Relaxed structures: C2/m Lu2Si2O7(010) on I-42d CuAlS2(101)

2 cells of Lu2Si2O7(010) on 2 of CuAlS2(101), with [100] along [11-1]; the film is strained by +4.8% and −4.3% in the plane and −0.8% along its normal. The learned potential PET-MAD placed the film on the substrate, for up to three pairs of terminations. DFT then relaxed up to 6 Å on each side of the interface, with the rest of the substrate held and the rest of the film rigid, and the same atoms of each slab alone.

The interface (16 Al, 16 Cu, 20 Lu, 70 O, 32 S and 20 Si atoms), relaxed in r2SCAN+rVV10:
174
Lattice="-2.6386 5.8518 0 -7.9158 -5.8518 0 0 0 53.76" pbc="T T F"
S -9.568 -1.872 7.105
S -4.291 -1.872 7.105
Cu -8.013 -3.168 7.714
Cu -5.374 2.683 7.714
Cu -8.242 -0.597 8.343
Cu -2.965 -0.597 8.343
S -6.486 -4.327 8.644
S -3.848 1.525 8.644
Al -5.192 -2.464 9.047
Al -2.554 3.387 9.047
S -6.527 -0.74 9.761
S -1.249 -0.739 9.761
Al -7.925 -4.789 10.342
Al -5.286 1.062 10.342
S -6.608 2.801 10.9
S -1.331 2.801 10.9
Cu -7.917 -1.281 11.504
Cu -2.64 -1.281 11.504
S -9.27 0.474 12.099
S -3.993 0.474 12.099
Cu -5.277 -3.618 12.687
Cu -2.639 2.234 12.687
S -6.596 -1.842 13.307
S -3.958 4.01 13.307
Al -5.277 -0.097 13.865
Al -2.639 5.755 13.865
S -6.562 1.663 14.454
S -1.285 1.663 14.454
Al -7.916 -2.428 15.043
Al -5.277 3.424 15.043
S -9.235 -0.683 15.6
S -3.958 -0.683 15.6
Cu -7.916 1.093 16.22
Cu -2.639 1.093 16.22
S -6.631 -2.999 16.809
S -3.993 2.853 16.809
Cu -5.277 -1.238 17.398
Cu -2.639 4.614 17.398
S -6.597 0.538 18.017
S -1.319 0.538 18.017
Al -7.916 -3.569 18.575
Al -5.277 2.283 18.575
S -9.2 -1.809 19.164
S -3.923 -1.809 19.164
Al -7.884 -0.053 19.733
Al -2.688 -0.017 19.734
S -6.527 -4.13 20.287
S -4.026 1.69 20.358
Cu -2.692 3.465 20.886
Cu -5.156 -2.412 21.062
S -6.477 -0.531 21.44
S -1.474 -0.699 21.474
Cu -8.015 -4.804 21.858
Cu -5.224 1.259 22.359
S -9.17 -2.984 22.55
Al -7.936 -1.165 22.977
S -4.026 -2.961 23.239
Al -2.644 -1.1 23.386
S -9.336 0.498 23.639
S -3.704 0.747 24.076
Al -2.281 2.437 24.529
Al -5.89 -3.518 24.622
S -3.617 4.185 24.74
S -6.902 -1.583 24.843
Lu -9.151 -0.654 26.166
Lu -5.264 2.417 26.231
O -1.603 2.696 26.197
O -5.928 -4.228 26.254
O -5.579 0.378 26.5
O -2.753 -1.39 26.84
O -2.716 5.019 27.65
O -5.953 -2.03 27.699
Si -2.165 2.313 27.734
O -3.785 2.427 27.736
Si -5.598 -3.578 27.774
O -7.81 -0.411 27.78
Si -6.14 -0.421 27.751
Si -1.737 -0.805 27.908
O -6.643 2.237 27.938
O -1.882 0.794 28.134
O -9.291 -2.737 28.925
O -6.479 -4.271 28.958
O -5.428 0.082 29.15
O -2.161 -1.436 29.369
Lu -9.216 -0.613 29.412
Lu -5.185 2.278 29.49
Lu -7.896 -3.539 30.432
Lu -3.877 -0.658 30.449
O -4.083 -2.827 30.787
O -7.732 -1.364 30.792
O -0.088 0.137 30.811
O -3.695 1.527 30.792
Si -4.819 -3.431 32.11
O -6.434 -3.34 32.11
O -5.337 -0.855 32.111
Si -6.951 -0.757 32.111
Si -0.861 -0.505 32.11
O -2.476 -0.414 32.11
O -7.201 0.833 32.109
O -1.379 2.071 32.111
Si -2.994 2.169 32.111
O -3.243 3.759 32.109
O -4.142 -2.831 33.471
O -7.627 -1.357 33.473
O -0.184 0.095 33.471
O -3.669 1.569 33.473
Lu -7.864 -3.558 33.762
Lu -3.906 -0.632 33.762
Lu -9.184 -0.631 34.79
Lu -5.227 2.295 34.79
O -6.314 -4.285 35.085
O -2.356 -1.359 35.085
O -5.46 0.097 35.08
O -1.502 3.022 35.08
Si -5.632 -3.683 36.443
O -5.882 -2.093 36.441
Si -1.674 -0.757 36.443
Si -6.138 -0.505 36.441
O -7.753 -0.414 36.441
O -1.924 0.833 36.441
O -6.656 2.071 36.442
Si -2.18 2.421 36.441
O -3.795 2.512 36.441
O -2.698 4.997 36.442
O -6.307 -4.283 37.804
O -2.349 -1.357 37.804
O -5.461 0.095 37.802
O -1.503 3.021 37.802
Lu -9.184 -0.632 38.093
Lu -5.226 2.294 38.093
Lu -7.865 -3.557 39.121
Lu -3.907 -0.631 39.121
O -4.141 -2.829 39.411
O -7.634 -1.358 39.417
O -0.183 0.097 39.411
O -3.676 1.567 39.417
Si -4.819 -3.431 40.772
O -6.434 -3.34 40.772
O -5.337 -0.855 40.773
Si -6.951 -0.757 40.774
Si -0.861 -0.505 40.772
O -2.476 -0.414 40.772
O -7.201 0.833 40.772
O -1.379 2.071 40.773
Si -2.994 2.169 40.774
O -3.243 3.759 40.772
O -4.088 -2.816 42.094
O -7.683 -1.371 42.095
O -0.13 0.11 42.094
O -3.726 1.554 42.095
Lu -7.866 -3.557 42.496
Lu -3.908 -0.631 42.496
Lu -9.185 -0.63 43.444
Lu -5.227 2.296 43.444
O -6.374 -4.288 43.888
O -2.416 -1.362 43.888
O -5.4 0.1 43.885
O -1.442 3.026 43.885
O -7.765 -0.51 45.117
O -6.647 2.177 45.121
O -3.807 2.416 45.117
O -2.689 5.102 45.121
O -5.888 -2.095 45.217
O -1.93 0.83 45.217
Si -5.663 -3.681 45.259
Si -1.705 -0.755 45.259
Si -6.111 -0.51 45.255
Si -2.153 2.416 45.255
O -6.172 -4.376 46.613
O -2.214 -1.45 46.613
Lu -9.184 -0.634 46.624
O -5.602 0.182 46.61
Lu -5.226 2.292 46.624
O -1.644 3.108 46.61

The strained slab of C2/m Lu2Si2O7(010) alone (20 Lu, 70 O and 20 Si atoms), relaxed in r2SCAN+rVV10:
110
Lattice="-2.6386 5.8518 0 -7.9158 -5.8518 0 0 0 33.6" pbc="T T F"
O -6.154 -4.399 6.677
O -2.198 -1.47 6.679
Lu -9.179 -0.629 6.683
O -5.61 0.218 6.677
Lu -5.224 2.3 6.683
O -1.65 3.141 6.679
Si -5.656 -3.677 8.029
O -5.882 -2.091 7.983
Si -1.697 -0.751 8.031
Si -6.108 -0.504 8.028
O -1.925 0.836 7.995
Si -2.151 2.422 8.031
O -7.762 -0.514 8.178
O -6.641 2.184 8.179
O -3.805 2.412 8.177
O -2.681 5.11 8.177
O -6.378 -4.28 9.391
O -2.418 -1.357 9.393
O -5.386 0.099 9.391
O -1.431 3.028 9.394
Lu -9.18 -0.627 9.83
Lu -5.222 2.297 9.83
Lu -7.862 -3.554 10.783
Lu -3.903 -0.629 10.783
O -4.073 -2.803 11.152
O -7.693 -1.379 11.155
O -0.115 0.124 11.152
O -3.735 1.546 11.155
Si -4.816 -3.428 12.467
O -6.431 -3.337 12.468
O -5.334 -0.852 12.469
Si -6.948 -0.754 12.469
Si -0.858 -0.502 12.467
O -2.473 -0.411 12.468
O -7.198 0.836 12.467
O -1.376 2.074 12.469
Si -2.99 2.172 12.469
O -3.24 3.762 12.467
O -4.139 -2.828 13.829
O -7.623 -1.354 13.831
O -0.181 0.098 13.829
O -3.666 1.572 13.831
Lu -7.861 -3.554 14.12
Lu -3.903 -0.629 14.12
Lu -9.181 -0.628 15.148
Lu -5.224 2.298 15.148
O -6.311 -4.281 15.443
O -2.353 -1.355 15.443
O -5.457 0.1 15.438
O -1.499 3.026 15.438
Si -5.629 -3.68 16.8
O -5.879 -2.09 16.798
Si -1.671 -0.754 16.8
Si -6.135 -0.502 16.799
O -7.75 -0.411 16.799
O -1.921 0.836 16.798
O -6.653 2.074 16.8
Si -2.177 2.424 16.799
O -3.792 2.515 16.799
O -2.695 5 16.8
O -6.304 -4.28 18.162
O -2.346 -1.354 18.162
O -5.458 0.098 18.16
O -1.5 3.024 18.16
Lu -9.181 -0.629 18.451
Lu -5.223 2.297 18.451
Lu -7.862 -3.554 19.479
Lu -3.904 -0.628 19.479
O -4.138 -2.826 19.769
O -7.63 -1.355 19.774
O -0.18 0.1 19.769
O -3.672 1.571 19.774
Si -4.816 -3.428 21.13
O -6.431 -3.337 21.13
O -5.334 -0.852 21.131
Si -6.948 -0.754 21.132
Si -0.858 -0.502 21.13
O -2.473 -0.411 21.13
O -7.198 0.836 21.13
O -1.376 2.074 21.131
Si -2.99 2.172 21.132
O -3.24 3.762 21.13
O -4.085 -2.813 22.452
O -7.68 -1.368 22.453
O -0.127 0.113 22.452
O -3.722 1.558 22.453
Lu -7.863 -3.554 22.854
Lu -3.905 -0.628 22.854
Lu -9.182 -0.627 23.802
Lu -5.224 2.299 23.802
O -6.371 -4.285 24.245
O -2.413 -1.359 24.245
O -5.397 0.103 24.242
O -1.439 3.029 24.242
O -7.762 -0.507 25.474
O -6.644 2.18 25.478
O -3.804 2.419 25.474
O -2.686 5.106 25.478
Si -5.66 -3.678 25.616
O -5.885 -2.092 25.574
Si -1.702 -0.752 25.616
Si -6.108 -0.506 25.613
O -1.927 0.834 25.574
Si -2.15 2.42 25.613
O -6.169 -4.373 26.971
O -2.211 -1.447 26.971
Lu -9.18 -0.631 26.981
O -5.599 0.185 26.968
Lu -5.223 2.295 26.981
O -1.641 3.111 26.968

The interface (16 Al, 16 Cu, 20 Lu, 70 O, 32 S and 20 Si atoms), relaxed in r2SCAN+rVV10:
174
Lattice="-2.6386 5.8518 0 -7.9158 -5.8518 0 0 0 53.76" pbc="T T F"
S -6.588 -4.226 6.815
S -3.95 1.626 6.815
S -6.609 -0.674 7.747
S -1.332 -0.674 7.747
Al -5.691 -2.648 7.973
Al -3.052 3.203 7.973
Al -7.905 -4.879 8.453
Al -5.266 0.973 8.453
S -9.143 -3.061 9.156
S -6.504 2.791 9.156
Cu -7.759 -1.277 9.615
Cu -2.482 -1.278 9.615
S -9.264 0.417 10.269
S -3.987 0.417 10.269
Cu -5.319 -3.644 10.819
Cu -2.68 2.208 10.819
S -6.584 -1.848 11.495
S -3.945 4.004 11.495
Al -5.277 -0.097 12.043
Al -2.639 5.755 12.043
S -6.562 1.663 12.632
S -1.285 1.663 12.632
Al -7.916 -2.428 13.221
Al -5.277 3.424 13.221
S -9.235 -0.683 13.778
S -3.958 -0.683 13.778
Cu -7.916 1.093 14.398
Cu -2.639 1.093 14.398
S -6.631 -2.999 14.987
S -3.993 2.853 14.987
Cu -5.277 -1.238 15.576
Cu -2.639 4.614 15.576
S -6.597 0.538 16.196
S -1.319 0.538 16.196
Al -7.916 -3.569 16.753
Al -5.277 2.283 16.753
S -9.2 -1.809 17.342
S -3.923 -1.809 17.342
Al -7.916 -0.048 17.931
Al -2.639 -0.048 17.931
S -6.596 -4.156 18.489
S -3.958 1.696 18.489
Cu -5.277 -2.38 19.109
Cu -2.639 3.472 19.109
S -6.635 -0.644 19.717
S -1.321 -0.596 19.683
Cu -5.302 1.135 20.267
Cu -7.852 -4.724 20.353
S -9.177 -2.915 20.864
S -3.964 -2.912 20.88
Al -2.675 -1.144 21.408
Al -7.851 -1.213 21.546
S -4.033 0.499 22.044
S -8.999 0.649 22.062
Al -2.716 2.241 22.449
Al -5.098 -3.442 22.752
Cu -0.254 0.186 23.149
S -3.896 4.071 23.062
S -6.609 -1.805 23.457
S -1.534 1.637 24.205
S -6.45 1.897 24.459
Cu -4.944 3.399 24.938
Cu -7.933 -2.633 25.026
Cu -5.988 -0.274 24.981
Lu -5.103 -2.802 26.504
O -4.846 -0.586 26.546
Lu -1.252 0.498 26.54
O -4.216 4.2 26.555
O -8.682 -3.149 26.761
O -8.102 0.991 26.846
O -4.515 1.817 27.577
Si -4.326 0.237 27.858
Si -4.723 3.386 27.89
O -7.747 -5.403 28.077
O -6.514 -2.656 28.118
O -3.71 -2.432 28.092
O -2.681 0.236 28.056
Si -8.134 -2.626 28.198
Si -8.742 0.456 28.203
O -8.466 -1.097 28.577
O -5.065 -0.26 29.239
O -3.942 3.914 29.234
O -8.879 -3.431 29.425
O -8.096 1.215 29.518
Lu -5.118 -2.482 29.748
Lu -1.247 0.274 29.738
Lu -6.517 0.386 30.719
Lu -2.483 3.264 30.717
O -6.63 -1.802 31.089
O -10.302 -0.4 31.093
O -2.705 1.095 31.063
O -6.282 2.552 31.065
O -7.134 -4.028 32.392
Si -7.39 -2.439 32.392
O -9.005 -2.348 32.393
O -3.176 -1.102 32.392
O -7.908 0.136 32.393
Si -9.523 0.235 32.394
Si -3.432 0.487 32.392
O -5.047 0.578 32.393
O -3.95 3.062 32.393
Si -5.565 3.161 32.394
O -6.713 -1.839 33.754
O -10.198 -0.366 33.755
O -2.755 1.087 33.754
O -6.24 2.56 33.755
Lu -6.478 0.36 34.045
Lu -2.52 3.286 34.045
Lu -5.159 -2.565 35.073
Lu -1.202 0.361 35.073
O -8.886 -3.293 35.368
O -4.928 -0.367 35.368
O -8.031 1.088 35.363
O -4.073 4.014 35.363
O -7.686 -5.274 36.724
O -6.589 -2.789 36.725
Si -8.203 -2.691 36.725
O -3.728 -2.348 36.724
O -8.453 -1.102 36.723
O -2.631 0.136 36.725
Si -4.246 0.235 36.725
Si -8.709 0.487 36.723
O -4.495 1.824 36.723
Si -4.752 3.413 36.723
O -8.879 -3.292 38.087
O -4.921 -0.366 38.087
O -8.033 1.087 38.085
O -4.075 4.013 38.085
Lu -5.159 -2.566 38.376
Lu -1.201 0.36 38.376
Lu -6.479 0.361 39.404
Lu -2.521 3.287 39.404
O -6.712 -1.838 39.694
O -10.205 -0.367 39.699
O -2.754 1.088 39.694
O -6.247 2.559 39.699
O -7.134 -4.028 41.054
Si -7.39 -2.439 41.055
O -9.005 -2.348 41.055
O -3.176 -1.102 41.054
O -7.908 0.136 41.056
Si -9.523 0.235 41.056
Si -3.432 0.487 41.055
O -5.047 0.578 41.055
O -3.95 3.062 41.056
Si -5.565 3.161 41.056
O -6.659 -1.824 42.377
O -10.255 -0.38 42.378
O -2.701 1.102 42.377
O -6.297 2.546 42.378
Lu -6.479 0.361 42.779
Lu -2.521 3.287 42.779
Lu -5.16 -2.564 43.727
Lu -1.202 0.362 43.727
O -8.946 -3.296 44.17
O -4.988 -0.37 44.17
O -7.971 1.092 44.167
O -4.013 4.018 44.167
O -7.698 -5.37 45.399
O -6.58 -2.683 45.403
O -3.74 -2.445 45.399
O -2.622 0.242 45.403
Si -8.235 -2.689 45.541
O -8.459 -1.104 45.499
Si -4.277 0.236 45.541
Si -8.683 0.482 45.538
O -4.501 1.822 45.499
Si -4.725 3.408 45.538
O -8.744 -3.384 46.896
Lu -5.158 -2.568 46.906
O -4.786 -0.458 46.896
Lu -1.2 0.358 46.906
O -8.174 1.174 46.893
O -4.216 4.1 46.893
